Relaxed structures from a DFT study of perovskite CaTiO3 with 2 Y for Ca and 1 Ca vacancy in 8 formula units; lowest arrangement found, stress-free

They can include metastable forms, forms that only their symmetry keeps from distorting, and reference structures, such as a clean host or a free molecule. Many lattices were held, and may come from another functional. Learned potentials proposed many of the starting structures, and made any amorphous part.

A crystal, started in the perovskite structure (Ca5Ti8Y2O24), loosely relaxed in PBEsol with the lattice free:
{"group": "Pm", "cell": {"a": 7.584, "b": 7.561, "c": 7.63, "beta": 91.31}, "sites": [["Ca", "1a", 0.4704, 0, 0.0193], ["Ca", "1a", 0.4805, 0, 0.5269], ["Ca", "1a", 0.9779, 0, 0.5144], ["Ca", "1b", 0.027, 0.5, 0.4791], ["Ca", "1b", 0.5295, 0.5, 0.9833], ["O", "1a", 0.2229, 0, 0.7026], ["O", "1a", 0.2991, 0, 0.2765], ["O", "1a", 0.7223, 0, 0.1942], ["O", "1a", 0.8138, 0, 0.7837], ["O", "1b", 0.1923, 0.5, 0.2094], ["O", "1b", 0.2764, 0.5, 0.8139], ["O", "1b", 0.715, 0.5, 0.7351], ["O", "1b", 0.7907, 0.5, 0.2804], ["O", "2c", 0.0005, 0.2017, 0.2833], ["O", "2c", 0.0029, 0.3016, 0.7095], ["O", "2c", 0.1968, 0.2055, 0.995], ["O", "2c", 0.2813, 0.2847, 0.4979], ["O", "2c", 0.4996, 0.2801, 0.1921], ["O", "2c", 0.5032, 0.2073, 0.7895], ["O", "2c", 0.7191, 0.1978, 0.4982], ["O", "2c", 0.8036, 0.285, 0.9976], ["Ti", "2c", 0.25, 0.251, 0.7493], ["Ti", "2c", 0.2559, 0.2534, 0.2589], ["Ti", "2c", 0.7409, 0.2539, 0.2596], ["Ti", "2c", 0.746, 0.2523, 0.7462], ["Y", "1a", 0.9765, 0, 0.0377], ["Y", "1b", 0.0121, 0.5, 0.9676]]}

A crystal, started in the perovskite structure (Ca5Ti8Y2O24), loosely relaxed in PBEsol with the lattice free:
{"group": "Pm", "cell": {"a": 7.597, "b": 7.573, "c": 7.624, "beta": 91.38}, "sites": [["Ca", "1a", 0.479, 0, 0.0323], ["Ca", "1a", 0.982, 0, 0.5326], ["Ca", "1b", 0.0263, 0.5, 0.9837], ["Ca", "1b", 0.5105, 0.5, 0.981], ["Ca", "1b", 0.5237, 0.5, 0.4826], ["O", "1a", 0.2169, 0, 0.1909], ["O", "1a", 0.3083, 0, 0.7732], ["O", "1a", 0.717, 0, 0.6922], ["O", "1a", 0.806, 0, 0.2783], ["O", "1b", 0.211, 0.5, 0.7255], ["O", "1b", 0.2885, 0.5, 0.2812], ["O", "1b", 0.6995, 0.5, 0.2174], ["O", "1b", 0.7734, 0.5, 0.806], ["O", "2c", 0.0006, 0.2755, 0.1881], ["O", "2c", 0.0023, 0.1993, 0.7939], ["O", "2c", 0.221, 0.1935, 0.4946], ["O", "2c", 0.2954, 0.286, 0.9951], ["O", "2c", 0.5017, 0.2861, 0.6988], ["O", "2c", 0.5028, 0.2019, 0.2934], ["O", "2c", 0.7127, 0.1988, 0.9942], ["O", "2c", 0.7898, 0.2848, 0.4991], ["Ti", "2c", 0.2417, 0.2538, 0.2582], ["Ti", "2c", 0.2468, 0.2548, 0.7538], ["Ti", "2c", 0.7464, 0.2523, 0.7553], ["Ti", "2c", 0.7558, 0.2562, 0.2662], ["Y", "1a", 0.4701, 0, 0.5203], ["Y", "1a", 0.9657, 0, 0.0259]]}

A crystal, started in the perovskite structure (Ca5Ti8Y2O24), loosely relaxed in PBEsol with the lattice free:
{"group": "Pm", "cell": {"a": 7.56, "b": 7.579, "c": 7.65, "beta": 91.52}, "sites": [["Ca", "1a", 0.0262, 0, 0.4816], ["Ca", "1a", 0.5063, 0, 0.4845], ["Ca", "1a", 0.5274, 0, 0.9788], ["Ca", "1b", 0.4711, 0.5, 0.0141], ["Ca", "1b", 0.9695, 0.5, 0.5185], ["O", "1a", 0.2086, 0, 0.231], ["O", "1a", 0.2894, 0, 0.7803], ["O", "1a", 0.7006, 0, 0.7189], ["O", "1a", 0.7727, 0, 0.3079], ["O", "1b", 0.221, 0.5, 0.6957], ["O", "1b", 0.3094, 0.5, 0.2797], ["O", "1b", 0.7196, 0.5, 0.1968], ["O", "1b", 0.8096, 0.5, 0.7826], ["O", "2c", 0.2053, 0.3074, 0.9941], ["O", "2c", 0.2941, 0.2212, 0.4937], ["O", "2c", 0.4981, 0.2074, 0.1965], ["O", "2c", 0.5, 0.2974, 0.7811], ["O", "2c", 0.6969, 0.3008, 0.493], ["O", "2c", 0.7876, 0.2229, 0.997], ["O", "2c", 0.9981, 0.2189, 0.6865], ["O", "2c", 0.9985, 0.2999, 0.2813], ["Ti", "2c", 0.2358, 0.2459, 0.7598], ["Ti", "2c", 0.2465, 0.2452, 0.25], ["Ti", "2c", 0.7405, 0.2472, 0.2565], ["Ti", "2c", 0.7546, 0.2451, 0.7618], ["Y", "1b", 0.4694, 0.5, 0.5362], ["Y", "1b", 0.9718, 0.5, 0.0369]]}

A crystal, started in the perovskite structure (Ca5Ti8Y2O24), relaxed in PBEsol with the lattice free:
{"group": "Pm", "cell": {"a": 7.577, "b": 7.572, "c": 7.639, "beta": 91.44}, "sites": [["Ca", "1a", 0.0281, 0, 0.9821], ["Ca", "1a", 0.5093, 0, 0.9773], ["Ca", "1a", 0.5226, 0, 0.4823], ["Ca", "1b", 0.4758, 0.5, 0.518], ["Ca", "1b", 0.98, 0.5, 0.5325], ["O", "1a", 0.2113, 0, 0.7312], ["O", "1a", 0.2863, 0, 0.2797], ["O", "1a", 0.6986, 0, 0.2173], ["O", "1a", 0.7767, 0, 0.8102], ["O", "1b", 0.2153, 0.5, 0.1884], ["O", "1b", 0.3116, 0.5, 0.7809], ["O", "1b", 0.7233, 0.5, 0.7019], ["O", "1b", 0.8053, 0.5, 0.277], ["O", "2c", 0.0026, 0.2984, 0.7944], ["O", "2c", 0.2162, 0.3017, 0.4952], ["O", "2c", 0.2992, 0.2207, 0.9952], ["O", "2c", 0.5001, 0.2995, 0.2812], ["O", "2c", 0.5019, 0.2064, 0.7035], ["O", "2c", 0.7053, 0.3059, 0.9952], ["O", "2c", 0.7837, 0.2165, 0.4985], ["O", "2c", 0.9981, 0.2247, 0.1853], ["Ti", "2c", 0.2386, 0.2456, 0.2617], ["Ti", "2c", 0.2476, 0.2459, 0.7517], ["Ti", "2c", 0.7449, 0.2471, 0.7508], ["Ti", "2c", 0.7529, 0.2442, 0.2631], ["Y", "1b", 0.4731, 0.5, 0.0352], ["Y", "1b", 0.9618, 0.5, 0.0212]]}

A crystal, started in the perovskite structure (Ca5Ti8Y2O24), relaxed in r2SCAN+rVV10 with the lattice free:
{"group": "Pm", "cell": {"a": 7.586, "b": 7.586, "c": 7.646, "beta": 91.31}, "sites": [["Ca", "1a", 0.0273, 0, 0.9825], ["Ca", "1a", 0.5092, 0, 0.979], ["Ca", "1a", 0.5211, 0, 0.483], ["Ca", "1b", 0.4767, 0.5, 0.5176], ["Ca", "1b", 0.9805, 0.5, 0.5315], ["O", "1a", 0.211, 0, 0.7292], ["O", "1a", 0.2861, 0, 0.2794], ["O", "1a", 0.6999, 0, 0.2176], ["O", "1a", 0.7759, 0, 0.8094], ["O", "1b", 0.2161, 0.5, 0.1896], ["O", "1b", 0.3092, 0.5, 0.7808], ["O", "1b", 0.7231, 0.5, 0.703], ["O", "1b", 0.8039, 0.5, 0.277], ["O", "2c", 0.0023, 0.2976, 0.7943], ["O", "2c", 0.2162, 0.3011, 0.4951], ["O", "2c", 0.2978, 0.2202, 0.9949], ["O", "2c", 0.5002, 0.2979, 0.2815], ["O", "2c", 0.5017, 0.2077, 0.7039], ["O", "2c", 0.7058, 0.3043, 0.9953], ["O", "2c", 0.7845, 0.2163, 0.4988], ["O", "2c", 0.9982, 0.2247, 0.1866], ["Ti", "2c", 0.2388, 0.2451, 0.2617], ["Ti", "2c", 0.2474, 0.2454, 0.7508], ["Ti", "2c", 0.7454, 0.2466, 0.7504], ["Ti", "2c", 0.7534, 0.2437, 0.2633], ["Y", "1b", 0.4743, 0.5, 0.0338], ["Y", "1b", 0.9634, 0.5, 0.0204]]}

A crystal, started in the perovskite structure (Ca5Ti8Y2O24), relaxed in LDA with the lattice free:
{"group": "Pm", "cell": {"a": 7.509, "b": 7.505, "c": 7.558, "beta": 91.49}, "sites": [["Ca", "1a", 0.0313, 0, 0.9812], ["Ca", "1a", 0.5096, 0, 0.9746], ["Ca", "1a", 0.5243, 0, 0.4812], ["Ca", "1b", 0.4757, 0.5, 0.5185], ["Ca", "1b", 0.9793, 0.5, 0.5327], ["O", "1a", 0.2103, 0, 0.7302], ["O", "1a", 0.2867, 0, 0.2816], ["O", "1a", 0.6962, 0, 0.2171], ["O", "1a", 0.7777, 0, 0.8125], ["O", "1b", 0.2145, 0.5, 0.1884], ["O", "1b", 0.312, 0.5, 0.7815], ["O", "1b", 0.7225, 0.5, 0.7033], ["O", "1b", 0.8052, 0.5, 0.2783], ["O", "2c", 0.0021, 0.2986, 0.7947], ["O", "2c", 0.2155, 0.3038, 0.4961], ["O", "2c", 0.299, 0.2196, 0.9964], ["O", "2c", 0.4995, 0.3001, 0.2828], ["O", "2c", 0.5014, 0.2051, 0.7037], ["O", "2c", 0.7046, 0.3056, 0.9969], ["O", "2c", 0.7839, 0.2156, 0.4994], ["O", "2c", 0.9976, 0.2239, 0.1845], ["Ti", "2c", 0.2395, 0.2455, 0.2605], ["Ti", "2c", 0.2481, 0.2461, 0.7494], ["Ti", "2c", 0.7465, 0.2462, 0.7496], ["Ti", "2c", 0.753, 0.244, 0.2609], ["Y", "1b", 0.4732, 0.5, 0.0354], ["Y", "1b", 0.9613, 0.5, 0.0207]]}
